Relaxed structures from a DFT study of interstitial H in amorphous In-Zn oxide (In:Zn = 1:5)

They can include metastable forms and reference structures, such as a clean host or a free molecule. Learned potentials proposed many of the starting structures, and made any amorphous part.

A periodic cell (HIn12O78Zn60, charge -1), relaxed in r2SCAN:
151
Lattice="12.3083 0 0 0 12.3083 0 0 0 12.3083" pbc="T T T"
Zn 9.819 8.273 0.043
O 2.834 4.976 0.073
O 5.566 7.025 0.056
O 0.414 0.254 0.194
Zn 7.471 6.207 0.231
Zn 6.234 0.009 0.251
Zn 8.539 10.915 0.267
O 9.579 5.549 0.382
Zn 6.327 2.912 0.573
Zn 9.405 1.888 0.841
O 3.042 1.438 1.039
O 0.419 6.927 1.014
Zn 3.275 10.167 0.985
Zn 11.225 11.624 1.022
O 3.14 8.08 1.112
O 4.941 10.979 1.297
Zn 3.069 3.354 1.414
O 4.919 3.964 1.356
O 7.934 2.85 1.662
In 2.323 6.162 1.719
In 0.75 8.884 1.661
Zn 1.413 0.515 1.833
Zn 4.978 7.662 1.788
In 11.104 5.985 1.904
Zn 8.669 4.546 1.958
O 9.879 7.821 1.955
O 10.394 0.774 2.128
O 6.102 0.92 2.055
O 8.332 10.66 2.209
O 7.326 5.896 2.337
O 11.78 10.293 2.396
In 4.213 0.304 2.534
O 1.791 4.297 2.491
Zn 6.431 10.527 2.477
O 2.509 11.235 2.544
O 10.389 4.125 2.755
Zn 5.564 4.983 2.869
Zn 8.009 7.612 2.949
O 6.255 8.594 2.892
O 4.121 6.326 3.04
Zn 9.93 9.53 2.977
Zn 11.272 2.248 3.119
Zn 6.974 2.17 3.249
Zn 9.061 12.173 3.211
O 0.522 1.016 3.511
O 1.588 8.297 3.502
O 12.02 5.887 3.863
Zn 12.013 11.494 3.991
Zn 2.313 10.066 4.134
O 5.903 3.54 4.167
Zn 1.258 4.593 4.26
O 8.107 1.045 4.372
O 3.65 1.175 4.365
O 10.189 11.028 4.363
O 5.682 11.152 4.433
Zn 3.203 7.231 4.487
O 8.849 8.466 4.509
Zn 10.583 4.735 4.633
Zn 5.678 9.144 4.67
Zn 0.421 7.397 4.805
O 10.906 2.773 4.997
O 3.73 9.027 5.033
In 1.739 0.996 5.33
O 1.161 11.184 5.261
Zn 4.702 2.447 5.374
O 1.992 6.087 5.462
Zn 7.121 12.095 5.468
Zn 9.249 2.028 5.583
O 1.531 3.193 5.59
Zn 4.418 11.929 5.71
Zn 6.36 4.363 5.864
Zn 8.146 7.382 5.939
O 11.807 8.661 5.893
O 9.9 5.901 5.964
In 9.862 9.759 5.987
O 7.977 3.337 6.319
O 6.314 8.448 6.326
O 5.791 1.042 6.432
Zn 12.13 2.789 6.503
H 3.112 0.013 6.594
O 4.476 3.937 6.649
O 8.089 10.897 6.639
Zn 2.655 4.679 6.65
O 7.148 5.885 6.683
Zn 0.552 10.098 6.871
Zn 10.974 7.221 6.964
Zn 3.813 9.104 6.958
O 11.126 11.023 7.234
O 0.787 1.252 7.367
O 9.208 1.282 7.395
In 8.931 4.79 7.44
Zn 5.764 6.963 7.485
O 9.3 8.158 7.465
Zn 7.274 1.909 7.598
Zn 6.655 9.914 7.558
O 10.9 3.782 7.698
O 3.803 7.207 7.689
O 4.802 10.709 7.802
O 2.111 9.478 7.902
Zn 9.385 11.764 7.869
O 0.074 6.792 8.156
Zn 4.995 0.373 8.268
Zn 1.859 7.556 8.256
O 1.771 4.192 8.371
Zn 12.243 4.888 8.451
Zn 12.147 12.224 8.502
Zn 1.924 2.202 8.648
Zn 4.646 3.591 8.62
Zn 10.223 2.284 8.693
O 6.571 3.394 8.822
O 3.836 1.785 8.975
O 6.775 0.508 9.085
O 7.255 9.364 9.3
Zn 3.386 10.323 9.309
O 8.988 5.546 9.411
O 6.332 6.83 9.396
In 8.671 7.727 9.457
Zn 4.263 6.833 9.6
O 0.23 10.779 9.696
O 9.411 11.364 9.743
O 11.408 1.227 9.806
Zn 6.985 5.032 9.811
Zn 7.461 11.227 9.93
O 4.109 4.928 9.998
O 8.966 2.673 10.186
O 1.808 6.973 10.246
Zn 12.106 7.024 10.22
Zn 7.048 2.103 10.29
O 4.133 8.734 10.333
Zn 10.866 10.145 10.318
O 12.026 5.021 10.446
In 1.972 4.739 10.517
O 10.603 8.15 10.467
O 3.096 11.693 10.64
Zn 9.698 0.766 10.7
O 1.779 2.524 10.701
In 6.156 8.647 11.041
In 3.534 1.347 11.141
In 10.072 4.32 11.067
Zn 1.237 11.336 11.185
Zn 0.048 1.92 11.444
Zn 2.617 8.203 11.5
O 5.593 1.618 11.566
O 8.087 7.819 11.555
O 6.803 4.54 11.671
O 6.805 10.618 11.688
Zn 4.834 5.15 11.958
O 8.392 0.541 12.11
O 10.89 2.812 12.295
O 1.619 9.76 12.28
O 10.32 10.255 12.26

A periodic cell (HIn12O78Zn60, charge -1), relaxed in HSE06:
151
Lattice="12.3083 0 0 0 12.3083 0 0 0 12.3083" pbc="T T T"
O 5.561 7.03 0.043
Zn 9.809 8.27 0.037
O 2.823 4.983 0.06
Zn 6.214 0.007 0.242
O 0.409 0.247 0.195
Zn 7.455 6.199 0.223
Zn 8.528 10.927 0.278
O 9.606 5.545 0.372
Zn 6.302 2.887 0.605
Zn 9.389 1.878 0.848
O 3.029 1.447 1.031
O 0.426 6.932 1.045
Zn 3.289 10.164 1.006
Zn 11.226 11.613 1.023
O 3.146 8.08 1.121
O 4.948 11.002 1.314
Zn 3.058 3.364 1.4
O 4.906 3.976 1.351
O 7.934 2.857 1.67
In 2.334 6.161 1.702
In 0.763 8.883 1.668
Zn 1.411 0.512 1.83
Zn 4.989 7.644 1.787
Zn 8.678 4.551 1.931
In 11.107 5.994 1.91
O 6.067 0.98 2.032
O 9.879 7.813 1.951
O 10.393 0.772 2.129
O 8.327 10.668 2.216
O 7.328 5.898 2.322
O 11.79 10.282 2.391
In 4.203 0.332 2.511
O 1.794 4.316 2.482
Zn 6.427 10.519 2.497
O 2.523 11.246 2.546
O 10.392 4.148 2.748
Zn 5.567 4.973 2.867
Zn 8.008 7.611 2.949
O 6.251 8.588 2.901
O 4.117 6.322 3.032
Zn 9.931 9.524 2.975
Zn 11.267 2.245 3.123
Zn 9.08 12.164 3.225
Zn 6.987 2.169 3.258
O 0.524 1.011 3.515
O 1.592 8.314 3.504
O 12.017 5.891 3.863
Zn 12.022 11.484 3.988
Zn 2.324 10.073 4.135
O 5.914 3.545 4.178
Zn 1.268 4.604 4.25
O 8.115 1.04 4.375
O 3.651 1.174 4.353
O 10.202 11.012 4.366
O 5.708 11.146 4.435
Zn 3.204 7.237 4.474
O 8.857 8.46 4.512
Zn 10.585 4.744 4.63
Zn 5.678 9.143 4.682
Zn 0.43 7.398 4.795
O 10.895 2.779 4.989
O 3.733 9.029 5.04
In 1.745 0.993 5.323
O 1.17 11.188 5.259
Zn 4.705 2.447 5.365
O 2.004 6.085 5.452
Zn 7.134 12.092 5.478
Zn 9.242 2.036 5.594
O 1.529 3.186 5.572
Zn 4.435 11.947 5.684
Zn 6.36 4.355 5.889
O 11.803 8.653 5.889
O 9.907 5.905 5.971
Zn 8.15 7.394 5.957
In 9.867 9.754 5.986
O 7.986 3.346 6.345
O 6.319 8.448 6.334
O 5.798 1.04 6.431
Zn 12.13 2.781 6.487
H 3.112 0.016 6.577
O 4.473 3.929 6.65
Zn 2.649 4.666 6.64
O 8.098 10.885 6.64
O 7.153 5.886 6.681
Zn 0.551 10.092 6.859
Zn 10.974 7.231 6.974
Zn 3.804 9.105 6.965
O 11.123 11.013 7.232
O 0.792 1.248 7.352
O 9.206 1.278 7.397
In 8.94 4.807 7.432
Zn 5.772 6.966 7.489
O 9.303 8.165 7.477
Zn 7.279 1.912 7.615
Zn 6.66 9.909 7.567
O 10.905 3.787 7.684
O 3.806 7.214 7.7
O 4.801 10.705 7.814
O 2.105 9.48 7.908
Zn 9.385 11.759 7.866
O 0.074 6.788 8.161
Zn 5.004 0.372 8.265
Zn 1.859 7.565 8.279
O 1.77 4.19 8.37
Zn 12.243 4.885 8.457
Zn 12.134 12.225 8.502
Zn 1.922 2.202 8.64
Zn 4.637 3.583 8.625
Zn 10.216 2.3 8.682
O 6.557 3.391 8.827
O 3.828 1.775 8.975
O 6.777 0.504 9.094
O 7.264 9.356 9.307
Zn 3.403 10.323 9.318
O 8.989 5.551 9.395
O 6.33 6.824 9.398
In 8.673 7.723 9.46
Zn 4.271 6.832 9.599
O 0.217 10.791 9.709
O 9.408 11.377 9.743
O 11.401 1.239 9.788
Zn 6.997 5.025 9.813
Zn 7.466 11.223 9.95
O 4.099 4.927 9.999
O 8.963 2.693 10.175
Zn 12.096 7.013 10.211
Zn 7.033 2.107 10.294
O 1.804 6.97 10.257
O 4.14 8.735 10.347
Zn 10.854 10.148 10.323
O 12.022 5.011 10.448
In 1.974 4.739 10.509
O 10.596 8.149 10.461
O 3.092 11.699 10.645
Zn 9.684 0.785 10.684
O 1.783 2.527 10.702
In 6.164 8.639 11.032
In 3.523 1.345 11.129
In 10.079 4.31 11.073
Zn 1.24 11.319 11.193
Zn 0.044 1.905 11.433
O 8.082 7.804 11.545
Zn 2.623 8.201 11.506
O 5.568 1.616 11.562
O 6.801 4.526 11.671
O 6.797 10.603 11.695
Zn 4.837 5.142 11.95
O 8.379 0.545 12.1
O 10.872 2.787 12.275
O 1.629 9.754 12.299
O 10.301 10.254 12.265
